Relaxed crystal structures

InIrO4 (Cmmm), relaxed in r2SCAN:
{"group": "Cmmm", "cell": {"a": 6.749, "b": 6.589, "c": 3.207}, "sites": [["In", "2a", 0, 0, 0], ["Ir", "2c", 0.5, 0, 0.5], ["O", "4g", 0.3227, 0, 0], ["O", "4j", 0, 0.2108, 0.5]]}

InIrO4 (Cmmm), relaxed in PBEsol:
{"group": "Cmmm", "cell": {"a": 6.752, "b": 6.602, "c": 3.194}, "sites": [["In", "2a", 0, 0, 0], ["Ir", "2c", 0.5, 0, 0.5], ["O", "4g", 0.3258, 0, 0], ["O", "4j", 0, 0.2093, 0.5]]}
